Relaxed structures from a DFT study of interstitial H at the coherent twin boundary on (111) in SiC (F-43m)

They can include metastable forms and reference structures, such as a clean host or a free molecule. Learned potentials proposed many of the starting structures, and made any amorphous part.

A guest at one site (C168HSi168, charge +1), relaxed in r2SCAN:
337
Lattice="9.2414 -5.3355 0 0 10.671 0 0 0 35.2273" pbc="T T T"
C 7.703 -2.671 1.879
C 3.082 -0.003 1.879
C 6.163 -0.003 1.879
C 1.541 2.665 1.879
C 4.622 2.665 1.879
C 7.702 2.665 1.878
C 0.001 5.333 1.879
C 3.081 5.333 1.879
C 6.162 5.333 1.879
C 1.541 8.001 1.878
C 4.622 8.001 1.878
C 0.001 10.668 1.879
Si 4.622 -0.892 2.5
Si 7.703 -0.892 2.5
Si 0.001 1.776 2.501
Si 3.081 1.776 2.501
Si 6.162 1.775 2.5
Si 1.541 4.444 2.5
Si 4.621 4.443 2.5
Si 7.702 4.444 2.5
Si 0.001 7.112 2.5
Si 3.082 7.112 2.5
Si 6.162 7.111 2.5
Si 1.541 9.779 2.5
C 4.622 -0.892 4.394
C 7.704 -0.893 4.395
C 0.002 1.775 4.396
C 3.081 1.775 4.396
C 6.161 1.775 4.394
C 1.541 4.443 4.395
C 4.62 4.443 4.395
C 7.702 4.443 4.394
C 0.001 7.112 4.394
C 3.082 7.112 4.394
C 6.163 7.111 4.394
C 1.541 9.779 4.395
Si 6.163 -1.782 5.013
Si 1.541 0.886 5.015
Si 4.621 0.886 5.015
Si 7.702 0.886 5.013
Si 0.003 3.554 5.016
Si 3.08 3.554 5.016
Si 6.161 3.554 5.013
Si 1.541 6.222 5.013
Si 4.622 6.222 5.013
Si 7.703 6.221 5.015
Si 0.001 8.89 5.014
Si 3.082 8.89 5.014
C 6.163 -1.782 6.907
C 1.541 0.885 6.914
C 4.621 0.886 6.911
C 7.702 0.886 6.906
C 0.004 3.553 6.914
C 3.079 3.553 6.914
C 6.161 3.554 6.907
C 1.541 6.222 6.906
C 4.622 6.221 6.906
C 7.703 6.221 6.911
C 0.001 8.89 6.91
C 3.082 8.89 6.911
Si 7.702 -2.67 7.533
Si 3.082 -0.003 7.533
Si 6.163 -0.004 7.532
Si 1.541 2.662 7.539
Si 4.623 2.666 7.533
Si 7.7 2.664 7.53
Si 0.002 5.334 7.531
Si 3.081 5.334 7.532
Si 6.161 5.332 7.531
Si 1.541 7.999 7.53
Si 4.624 7.999 7.53
Si 0.001 10.668 7.533
C 7.701 -2.669 9.432
C 3.082 -0.005 9.447
C 6.162 -0.003 9.43
C 4.623 2.667 9.432
C 7.699 2.664 9.428
C 0.002 5.334 9.429
C 3.081 5.334 9.429
C 6.162 5.333 9.43
C 1.541 7.999 9.43
C 4.625 7.999 9.428
C 0.001 10.666 9.447
C 1.541 2.654 9.459
Si 1.541 0.869 10.029
Si 9.238 3.543 10.041
Si 3.086 8.878 10.041
Si 6.161 -1.779 10.053
Si 9.235 -1.774 10.051
Si 4.63 0.892 10.051
Si 7.701 0.886 10.05
Si 3.089 3.561 10.051
Si 6.163 3.557 10.053
Si 1.541 6.22 10.052
Si 4.623 6.222 10.05
Si 7.694 6.227 10.051
C 7.693 -4.442 11.94
C 6.159 -1.774 11.943
C 9.233 -1.752 11.939
C 4.632 0.894 11.94
C 7.698 0.892 11.941
C 9.228 3.542 11.933
C 3.091 3.582 11.939
C 6.166 3.562 11.943
C 1.541 6.225 11.943
C 4.626 6.227 11.941
C 3.097 8.877 11.933
C 1.542 0.933 11.991
Si 6.152 -3.549 12.578
Si 9.165 -3.492 12.573
Si 4.628 -0.885 12.579
Si 7.69 -0.876 12.578
Si 3.158 1.842 12.573
Si 6.172 1.786 12.578
Si 9.236 1.759 12.578
Si 1.542 4.455 12.579
Si 4.635 4.46 12.578
Si 7.697 4.451 12.579
Si 3.088 7.094 12.578
Si 1.542 9.625 12.568
H 1.534 0.667 13.069
C 1.541 9.774 14.445
C 6.161 -3.556 14.46
C 9.239 -3.553 14.451
C 4.624 -0.89 14.459
C 7.701 -0.887 14.46
C 3.085 1.782 14.452
C 6.163 1.779 14.46
C 1.541 4.449 14.459
C 4.623 4.448 14.46
C 7.7 4.445 14.459
C 0 7.113 14.459
C 3.083 7.113 14.459
Si 4.623 -2.669 15.097
Si 7.695 -2.663 15.1
Si 3.094 -0.003 15.094
Si 6.164 0.002 15.097
Si 1.541 2.677 15.094
Si 4.629 2.672 15.1
Si 7.701 2.667 15.097
Si -0.001 5.335 15.097
Si 3.083 5.335 15.097
Si 6.161 5.338 15.097
Si 9.23 5.332 15.094
Si 1.541 7.989 15.101
C 4.622 -2.668 16.975
C 7.702 -2.667 16.976
C 0.003 0 16.97
C 3.08 0 16.97
C 6.162 0 16.976
C 1.541 2.668 16.972
C 4.622 2.668 16.976
C 7.702 2.668 16.975
C 0.001 5.336 16.976
C 3.082 5.336 16.976
C 6.163 5.336 16.976
C 1.541 8.004 16.976
Si 7.702 -4.446 17.61
Si 3.083 -1.779 17.61
Si 6.162 -1.778 17.611
Si 1.541 0.89 17.608
Si 4.623 0.89 17.61
Si 7.702 0.889 17.611
Si 0.001 3.558 17.611
Si 3.082 3.558 17.611
Si 6.163 3.558 17.611
Si 1.541 6.223 17.612
Si 4.622 6.225 17.611
Si 0 8.892 17.61
C 7.703 -4.447 19.489
C 3.082 -1.778 19.489
C 6.162 -1.779 19.491
C 1.541 0.889 19.488
C 4.621 0.889 19.489
C 7.702 0.889 19.491
C 0.002 3.557 19.49
C 3.081 3.557 19.49
C 6.162 3.557 19.491
C 1.541 6.225 19.49
C 4.622 6.225 19.491
C 0.001 8.893 19.489
Si 6.162 -3.557 20.124
Si 1.541 -0.889 20.123
Si 4.622 -0.89 20.124
Si 7.703 -0.889 20.124
Si 0.002 1.778 20.124
Si 3.081 1.778 20.124
Si 6.162 1.778 20.124
Si 1.541 4.446 20.124
Si 4.622 4.446 20.124
Si 7.702 4.446 20.124
Si 0.001 7.114 20.124
Si 3.082 7.114 20.124
C 6.162 -3.558 22.005
C 1.541 -0.89 22.005
C 4.622 -0.89 22.005
C 7.703 -0.89 22.005
C 0.001 1.778 22.005
C 3.081 1.778 22.005
C 6.162 1.778 22.005
C 1.541 4.446 22.005
C 4.622 4.446 22.005
C 7.702 4.446 22.005
C 0.001 7.114 22.005
C 3.082 7.114 22.005
Si 4.622 -2.668 22.637
Si 7.703 -2.668 22.637
Si 0.001 -0.001 22.637
Si 3.082 -0.001 22.637
Si 6.162 -0.001 22.637
Si 1.541 2.667 22.637
Si 4.622 2.667 22.637
Si 7.702 2.667 22.637
Si 0.001 5.335 22.637
Si 3.082 5.335 22.637
Si 6.162 5.335 22.637
Si 1.541 8.003 22.637
C 4.622 -2.669 24.52
C 7.703 -2.669 24.52
C 0.001 -0.001 24.52
C 3.082 -0.001 24.52
C 6.162 -0.001 24.52
C 1.541 2.667 24.52
C 4.622 2.667 24.52
C 7.702 2.667 24.52
C 0.001 5.335 24.52
C 3.082 5.335 24.52
C 6.162 5.335 24.52
C 1.541 8.003 24.52
Si 7.702 -4.447 25.155
Si 3.082 -1.779 25.155
Si 6.162 -1.779 25.155
Si 1.541 0.888 25.155
Si 4.622 0.888 25.155
Si 7.702 0.888 25.155
Si 0.001 3.556 25.155
Si 3.082 3.556 25.155
Si 6.162 3.556 25.155
Si 1.541 6.224 25.155
Si 4.622 6.224 25.155
Si 0.001 8.892 25.155
C 7.702 -4.448 27.045
C 3.082 -1.78 27.045
C 6.162 -1.78 27.045
C 1.541 0.888 27.045
C 4.622 0.888 27.045
C 7.702 0.888 27.045
C 0.001 3.556 27.045
C 3.082 3.556 27.045
C 6.162 3.556 27.045
C 1.541 6.224 27.045
C 4.622 6.224 27.045
C 0.001 8.891 27.045
Si 4.622 -2.669 27.672
Si 7.702 -2.669 27.672
Si 0.001 -0.001 27.672
Si 3.082 -0.001 27.672
Si 6.162 -0.001 27.672
Si 1.541 2.666 27.672
Si 4.622 2.666 27.672
Si 7.702 2.666 27.672
Si 0.001 5.334 27.672
Si 3.082 5.334 27.672
Si 6.162 5.334 27.672
Si 1.541 8.002 27.672
C 4.622 -2.669 29.558
C 7.702 -2.669 29.558
C 0.001 -0.002 29.558
C 3.082 -0.002 29.558
C 6.162 -0.002 29.558
C 1.541 2.666 29.558
C 4.622 2.666 29.558
C 7.702 2.666 29.558
C 0.001 5.334 29.558
C 3.082 5.334 29.558
C 6.162 5.334 29.558
C 1.541 8.002 29.558
Si 6.162 -3.559 30.186
Si 1.541 -0.891 30.186
Si 4.622 -0.891 30.186
Si 7.702 -0.891 30.186
Si 0.001 1.777 30.186
Si 3.082 1.777 30.186
Si 6.162 1.777 30.186
Si 1.541 4.445 30.186
Si 4.622 4.445 30.186
Si 7.702 4.445 30.186
Si 0.001 7.112 30.186
Si 3.082 7.112 30.186
C 4.622 -0.891 32.074
C 7.702 -0.891 32.074
C 0.001 1.777 32.074
C 3.082 1.777 32.074
C 6.162 1.776 32.074
C 1.541 4.444 32.074
C 4.622 4.444 32.074
C 7.702 4.444 32.074
C 0.001 7.112 32.074
C 3.082 7.112 32.074
C 6.162 7.112 32.074
C 1.541 9.78 32.074
Si 6.162 -1.781 32.7
Si 1.541 0.887 32.7
Si 4.622 0.887 32.7
Si 7.702 0.887 32.7
Si 0.001 3.555 32.7
Si 3.082 3.555 32.7
Si 6.162 3.555 32.7
Si 1.541 6.223 32.7
Si 4.622 6.223 32.7
Si 7.702 6.223 32.7
Si 0.001 8.891 32.7
Si 3.082 8.891 32.7
C 6.162 -1.781 34.59
C 1.541 0.887 34.59
C 4.622 0.887 34.59
C 7.702 0.887 34.59
C 0.001 3.555 34.59
C 3.082 3.555 34.59
C 6.162 3.555 34.59
C 1.541 6.223 34.59
C 4.622 6.222 34.59
C 7.702 6.222 34.59
C 0.001 8.89 34.59
C 3.082 8.89 34.59
Si 7.703 -2.67 35.214
Si 3.082 -0.002 35.214
Si 6.162 -0.003 35.214
Si 1.541 2.665 35.214
Si 4.622 2.665 35.214
Si 7.702 2.665 35.213
Si 0.001 5.333 35.213
Si 3.082 5.333 35.213
Si 6.162 5.333 35.214
Si 1.541 8.001 35.213
Si 4.622 8.001 35.213
Si 0.001 10.669 35.214

A guest at one site (C168HSi168, charge +1), relaxed in r2SCAN:
337
Lattice="9.2414 -5.3355 0 0 10.671 0 0 0 35.2273" pbc="T T T"
C 7.702 -2.675 1.877
C 3.082 -0.007 1.876
C 6.162 -0.007 1.876
C 1.541 2.66 1.876
C 4.622 2.66 1.877
C 7.703 2.66 1.876
C 0.001 5.328 1.876
C 3.082 5.328 1.876
C 6.162 5.328 1.876
C 1.541 7.995 1.876
C 4.621 7.996 1.876
C 0.001 10.664 1.876
Si 4.622 -0.897 2.496
Si 7.702 -0.897 2.497
Si 0.001 1.771 2.496
Si 3.082 1.771 2.496
Si 6.163 1.771 2.497
Si 1.541 4.439 2.497
Si 4.622 4.439 2.497
Si 7.702 4.439 2.496
Si 0.001 7.106 2.496
Si 3.082 7.106 2.496
Si 6.161 7.107 2.497
Si 1.541 9.774 2.496
C 4.622 -0.898 4.391
C 7.702 -0.898 4.391
C 0.001 1.769 4.392
C 3.082 1.769 4.392
C 6.163 1.77 4.391
C 1.541 4.437 4.391
C 4.622 4.437 4.391
C 7.702 4.437 4.391
C 0.001 7.103 4.39
C 3.082 7.103 4.39
C 6.161 7.106 4.391
C 1.541 9.772 4.391
Si 6.162 -1.787 5.011
Si 1.541 0.879 5.006
Si 4.624 0.881 5.007
Si 7.702 0.88 5.012
Si 0 3.549 5.009
Si 3.083 3.549 5.009
Si 6.162 3.548 5.011
Si 1.541 6.215 5.011
Si 4.622 6.215 5.012
Si 7.7 6.216 5.007
Si 0 8.881 5.007
Si 3.082 8.881 5.007
C 6.162 -1.788 6.906
C 1.541 0.877 6.909
C 4.626 0.881 6.903
C 7.702 0.878 6.907
C -0.001 3.548 6.905
C 3.083 3.548 6.905
C 6.162 3.547 6.906
C 1.541 6.214 6.906
C 4.622 6.214 6.907
C 7.698 6.216 6.902
C 0 8.878 6.901
C 3.083 8.878 6.901
Si 7.7 -2.677 7.531
Si 3.095 -0.018 7.506
Si 6.164 -0.011 7.534
Si 1.541 2.666 7.513
Si 4.624 2.659 7.531
Si 7.7 2.655 7.532
Si 0.001 5.327 7.533
Si 3.082 5.327 7.533
Si 6.16 5.325 7.534
Si 9.229 5.317 7.506
Si 1.541 7.991 7.529
Si 4.624 7.991 7.532
C 7.699 -2.677 9.431
C 3.102 -0.025 9.417
C 6.16 -0.009 9.434
C 1.541 2.649 9.425
C 4.625 2.659 9.431
C 7.7 2.655 9.43
C 0.002 5.323 9.433
C 3.081 5.323 9.433
C 6.164 5.327 9.434
C 9.222 5.31 9.417
C 1.541 7.991 9.429
C 4.623 7.991 9.43
Si 1.541 0.824 9.858
Si 6.158 -1.785 10.059
Si 9.229 -1.785 10.056
Si 4.631 0.889 10.061
Si 7.702 0.879 10.058
Si 9.238 3.531 10.051
Si 3.095 3.55 10.056
Si 6.165 3.55 10.059
Si 1.541 6.212 10.058
Si 4.622 6.215 10.058
Si 7.693 6.224 10.061
Si 3.086 8.867 10.051
H 1.541 1.802 11.29
C 3.081 -1.77 11.937
C 6.161 -1.779 11.947
C 7.705 0.892 11.946
C 6.163 3.557 11.947
C 1.541 6.223 11.946
C 4.618 6.227 11.946
C 0.002 8.901 11.937
C 9.24 -1.785 11.952
C 1.541 0.946 12
C 4.628 0.888 11.952
C 3.084 3.551 11.952
C 7.696 6.223 11.952
Si 9.174 -3.535 12.644
Si 4.627 -0.89 12.584
Si 7.697 -0.883 12.583
Si 3.15 1.801 12.644
Si 6.172 1.782 12.585
Si 1.541 4.449 12.588
Si 7.697 4.445 12.584
Si 4.627 4.452 12.583
Si 0.003 7.113 12.58
Si 3.079 7.113 12.58
Si 6.152 7.118 12.585
Si 1.541 9.758 12.561
C 1.541 -0.864 14.44
C 6.16 -3.551 14.467
C 9.232 -3.547 14.495
C 4.622 -0.885 14.465
C 7.701 -0.883 14.466
C 3.092 1.789 14.495
C 6.164 1.784 14.467
C 1.541 4.451 14.467
C 4.623 4.453 14.466
C 7.702 4.45 14.465
C 0.002 7.122 14.461
C 3.08 7.122 14.461
Si 9.237 -5.332 15.105
Si 4.62 -2.663 15.101
Si 7.69 -2.655 15.116
Si 3.087 0.004 15.105
Si 6.162 0.006 15.102
Si 1.541 2.68 15.113
Si 4.634 2.681 15.116
Si 7.704 2.673 15.101
Si 0 5.343 15.1
Si 3.082 5.343 15.1
Si 6.162 5.342 15.102
Si 1.541 8.012 15.09
C 4.621 -2.663 16.981
C 7.699 -2.66 16.989
C 0.002 0.004 16.981
C 3.08 0.004 16.981
C 6.161 0.005 16.981
C 1.541 2.674 16.987
C 4.625 2.676 16.989
C 7.703 2.673 16.981
C 0.001 5.342 16.98
C 3.082 5.342 16.98
C 6.163 5.341 16.981
C 1.541 8.014 16.972
Si 7.702 -4.441 17.617
Si 3.081 -1.774 17.615
Si 6.159 -1.772 17.619
Si 1.541 0.894 17.617
Si 4.622 0.895 17.617
Si 7.702 0.895 17.615
Si 0 3.565 17.619
Si 3.083 3.565 17.619
Si 6.165 3.564 17.619
Si 1.541 6.232 17.611
Si 4.622 6.23 17.615
Si 0.001 8.897 17.615
C 7.703 -4.442 19.496
C 3.081 -1.775 19.495
C 6.161 -1.774 19.498
C 1.541 0.893 19.496
C 4.621 0.893 19.496
C 7.702 0.893 19.495
C 0.001 3.562 19.497
C 3.082 3.562 19.497
C 6.163 3.562 19.498
C 1.541 6.231 19.492
C 4.622 6.229 19.495
C 0.002 8.897 19.495
Si 6.162 -3.553 20.129
Si 1.541 -0.885 20.129
Si 4.621 -0.885 20.13
Si 7.701 -0.885 20.13
Si 0.001 1.783 20.129
Si 3.081 1.783 20.129
Si 6.162 1.782 20.129
Si 1.541 4.452 20.128
Si 4.622 4.451 20.13
Si 7.703 4.45 20.13
Si 0.001 7.118 20.128
Si 3.082 7.118 20.128
C 6.162 -3.554 22.01
C 1.541 -0.886 22.01
C 4.621 -0.886 22.011
C 7.702 -0.886 22.011
C 0.001 1.781 22.01
C 3.081 1.781 22.01
C 6.162 1.781 22.01
C 1.541 4.45 22.01
C 4.622 4.449 22.011
C 7.703 4.449 22.011
C 0.001 7.117 22.009
C 3.081 7.117 22.009
Si 4.622 -2.665 22.641
Si 7.702 -2.665 22.641
Si 0.001 0.003 22.641
Si 3.081 0.003 22.641
Si 6.162 0.002 22.641
Si 1.541 2.671 22.641
Si 4.622 2.67 22.641
Si 7.702 2.67 22.641
Si 0.001 5.338 22.641
Si 3.082 5.338 22.641
Si 6.162 5.338 22.641
Si 1.541 8.006 22.64
C 4.622 -2.667 24.523
C 7.702 -2.667 24.523
C 0.001 0.001 24.524
C 3.081 0.001 24.524
C 6.162 0.001 24.524
C 1.541 2.669 24.523
C 4.622 2.669 24.523
C 7.702 2.669 24.523
C 0.001 5.337 24.523
C 3.082 5.337 24.523
C 6.162 5.337 24.524
C 1.541 8.004 24.523
Si 7.702 -4.445 25.157
Si 3.081 -1.778 25.157
Si 6.162 -1.778 25.157
Si 1.541 0.89 25.157
Si 4.622 0.89 25.157
Si 7.702 0.89 25.157
Si 0.001 3.558 25.157
Si 3.082 3.558 25.157
Si 6.162 3.558 25.157
Si 1.541 6.226 25.157
Si 4.622 6.226 25.157
Si 0.001 8.893 25.157
C 7.702 -4.447 27.048
C 3.082 -1.779 27.048
C 6.162 -1.779 27.048
C 1.541 0.889 27.048
C 4.622 0.889 27.048
C 7.702 0.889 27.048
C 0.001 3.556 27.048
C 3.082 3.556 27.048
C 6.162 3.556 27.048
C 1.541 6.224 27.048
C 4.622 6.224 27.048
C 0.001 8.892 27.047
Si 4.622 -2.669 27.673
Si 7.702 -2.669 27.673
Si 0.001 -0.001 27.673
Si 3.082 -0.001 27.673
Si 6.162 -0.001 27.673
Si 1.541 2.667 27.673
Si 4.622 2.667 27.673
Si 7.702 2.667 27.673
Si 0.001 5.335 27.673
Si 3.082 5.335 27.673
Si 6.162 5.335 27.673
Si 1.541 8.002 27.673
C 7.702 -2.67 29.56
C 3.082 -0.002 29.56
C 6.162 -0.002 29.56
C 1.541 2.665 29.56
C 4.622 2.665 29.56
C 7.702 2.665 29.56
C 0.001 5.333 29.56
C 3.082 5.333 29.56
C 6.162 5.333 29.56
C 1.541 8.001 29.56
C 4.622 8.001 29.56
C 0.001 10.669 29.56
Si 4.622 -0.892 30.186
Si 7.702 -0.892 30.186
Si 0.001 1.776 30.186
Si 3.082 1.776 30.186
Si 6.162 1.776 30.186
Si 1.541 4.444 30.186
Si 4.622 4.444 30.186
Si 7.702 4.444 30.186
Si 0.001 7.111 30.186
Si 3.082 7.111 30.186
Si 6.162 7.111 30.186
Si 1.541 9.779 30.186
C 4.622 -0.893 32.074
C 7.702 -0.893 32.074
C 0.001 1.774 32.074
C 3.082 1.774 32.074
C 6.162 1.774 32.074
C 1.541 4.442 32.074
C 4.622 4.442 32.074
C 7.702 4.442 32.074
C 0.001 7.11 32.074
C 3.082 7.11 32.074
C 6.162 7.11 32.074
C 1.541 9.778 32.074
Si 6.162 -1.783 32.698
Si 1.541 0.885 32.698
Si 4.622 0.885 32.698
Si 7.702 0.885 32.698
Si 0.001 3.553 32.698
Si 3.082 3.553 32.698
Si 6.162 3.553 32.698
Si 1.541 6.22 32.698
Si 4.622 6.22 32.698
Si 7.702 6.22 32.698
Si 0.001 8.888 32.698
Si 3.082 8.888 32.698
C 6.162 -1.784 34.589
C 1.541 0.883 34.589
C 4.622 0.883 34.589
C 7.702 0.883 34.589
C 0.001 3.551 34.589
C 3.082 3.551 34.589
C 6.162 3.551 34.589
C 1.541 6.219 34.589
C 4.622 6.219 34.589
C 7.702 6.219 34.589
C 0.001 8.887 34.589
C 3.081 8.887 34.589
Si 7.702 -2.674 35.211
Si 3.082 -0.006 35.211
Si 6.162 -0.006 35.211
Si 1.541 2.662 35.211
Si 4.622 2.662 35.211
Si 7.702 2.662 35.211
Si 0.001 5.329 35.211
Si 3.082 5.329 35.211
Si 6.162 5.33 35.211
Si 1.541 7.997 35.211
Si 4.622 7.997 35.211
Si 0.001 10.665 35.211
